Relaxed structures from a DFT study of gaseous Zr(SMe)4; name: tetrakis(methanethiolato)zirconium

They can include metastable forms and fragments. An ion may have rearranged or come apart. Learned potentials proposed many of the starting structures.

The neutral form of Zr(SMe)4 (4 C, 12 H, 4 S and 1 Zr atoms, singlet), relaxed in ωB97X-D3(BJ):
21
pbc="F F F"
Zr -0.001 0 0
C -0.626 2.432 1.569
S 1.039 1.74 1.293
H -0.634 3.482 1.249
H -1.419 1.916 0.996
H -0.888 2.36 2.632
C -0.246 -1.607 2.494
S -1.594 -1.216 1.328
H -0.205 -2.695 2.637
H 0.75 -1.292 2.135
H -0.427 -1.108 3.455
C 2.468 -0.135 -1.661
S 1.708 -1.518 -0.745
H 2.389 -0.315 -2.741
H 3.524 -0.055 -1.37
H 1.999 0.842 -1.448
C -1.597 -0.689 -2.402
S -1.136 0.995 -1.871
H -1.317 -1.473 -1.675
H -2.687 -0.739 -2.522
H -1.102 -0.928 -3.352

The cation of Zr(SMe)4 (4 C, 12 H, 4 S and 1 Zr atoms, charge +1, doublet), relaxed in ωB97X-D3(BJ):
21
pbc="F F F"
Zr 0.043 -0.4 -0.613
C -0.118 2.264 1.405
S 0.936 0.793 1.357
H -0.056 2.689 2.415
H 0.249 2.989 0.667
H -1.164 2.01 1.188
C -0.055 -2.343 2.174
S -1.171 -1.123 1.436
H -0.542 -3.324 2.087
H 0.922 -2.371 1.675
H 0.07 -2.09 3.235
C 2.41 -0.475 -1.927
S 1.642 -1.988 -1.273
H 2.414 -0.481 -3.023
H 3.429 -0.391 -1.53
H 1.907 0.48 -1.618
C -2.285 0.736 -1.485
S -0.691 1.175 -2.218
H -2.237 -0.094 -0.726
H -2.741 1.588 -0.965
H -2.962 0.357 -2.261

The anion of Zr(SMe)4 (4 C, 12 H, 4 S and 1 Zr atoms, charge -1, doublet), relaxed in ωB97X-D3(BJ):
21
pbc="F F F"
Zr 0.121 0.582 0.137
C -0.413 3.248 0.954
S 1.292 2.706 0.624
H -0.662 4.13 0.346
H -1.19 2.49 0.698
H -0.553 3.48 2.019
C -1.854 -1.843 1.264
S -1.185 -0.334 2.037
H -2.32 -1.611 0.295
H -1.053 -2.578 1.098
H -2.615 -2.285 1.926
C 2.663 -1.524 0.956
S 1.639 -1.233 -0.525
H 3.209 -2.475 0.847
H 2.033 -1.584 1.857
H 3.397 -0.716 1.093
C -0.436 -0.156 -3.224
S -1.306 0.709 -1.877
H 0.521 0.336 -3.449
H -0.23 -1.2 -2.947
H -1.06 -0.143 -4.132

The neutral form of Zr(SMe)3 (3 C, 9 H, 3 S and 1 Zr atoms, doublet), relaxed in ωB97X-D3(BJ):
16
pbc="F F F"
Zr -0.001 0.003 0.002
C -1.689 -0.755 2.422
S 0.052 -1.177 2.107
H -2.148 -0.172 1.603
H -2.276 -1.676 2.535
H -1.764 -0.152 3.336
C -1.159 1.809 -2.16
S -1.994 1.188 -0.667
H -0.11 1.47 -2.241
H -1.689 1.455 -3.054
H -1.148 2.906 -2.145
C 2.849 -1.056 -0.263
S 1.942 0.005 -1.431
H 2.256 -1.319 0.632
H 3.752 -0.536 0.082
H 3.128 -1.995 -0.758

The cation of Zr(SMe)3 (3 C, 9 H, 3 S and 1 Zr atoms, charge +1, singlet), relaxed in ωB97X-D3(BJ):
16
pbc="F F F"
Zr -0.265 -0.281 0.574
C 0.799 0.703 2.826
S -0.6 1.533 2.023
H 1.71 1.314 2.781
H 0.543 0.461 3.866
H 1.101 -0.287 2.369
C 1.608 -1.086 -2.143
S 1.654 0.055 -0.723
H 2.528 -1.685 -2.114
H 0.73 -1.742 -2.124
H 1.6 -0.478 -3.057
C -2.312 0.402 -0.873
S -2.045 -1.358 -0.526
H -1.479 1.103 -0.547
H -3.212 0.783 -0.376
H -2.359 0.564 -1.957

The anion of Zr(SMe)3 (3 C, 9 H, 3 S and 1 Zr atoms, charge -1, triplet), relaxed in ωB97X-D3(BJ):
16
pbc="F F F"
Zr -0.988 0.448 -0.07
C 0.096 -1.698 2.407
S -1.367 -1.559 1.321
H 1.021 -1.528 1.836
H 0.051 -0.963 3.226
H 0.133 -2.707 2.849
C -0.992 3.173 -0.862
S -1.886 2.661 0.638
H -0.626 2.325 -1.486
H -1.653 3.752 -1.524
H -0.109 3.779 -0.609
C 1.259 -1.666 -1.584
S 1.264 0.084 -1.073
H 0.499 -2.235 -1.028
H 2.246 -2.109 -1.38
H 1.052 -1.757 -2.661
